Relaxed surfaces of Sb4Te2Bi (C2/m)

Miller indices refer to the conventional cell with roughly a = 7.4 Å, b = 4.3 Å, c = 28.4 Å, beta = 95.3°. A slab's termination, or an adsorbate's site, needn't be the most stable one. Unless it was free, the lattice is the bulk crystal's, which may come from another functional.

A (001) slab (1 Bi, 4 Sb and 2 Te atoms), relaxed in r2SCAN+D4 with the first 3 atoms held:
7
Lattice="4.3149 0 0 -2.1574 3.7507 0 0 0 26.0123" pbc="T T F"
Te 0 0.001 11.025
Sb 2.157 1.558 13.358
Sb 0 2.744 14.906
Te 2.157 1.23 7.239
Bi 0 2.526 9.026
Sb 0 0.416 17.301
Sb 2.157 1.638 18.832
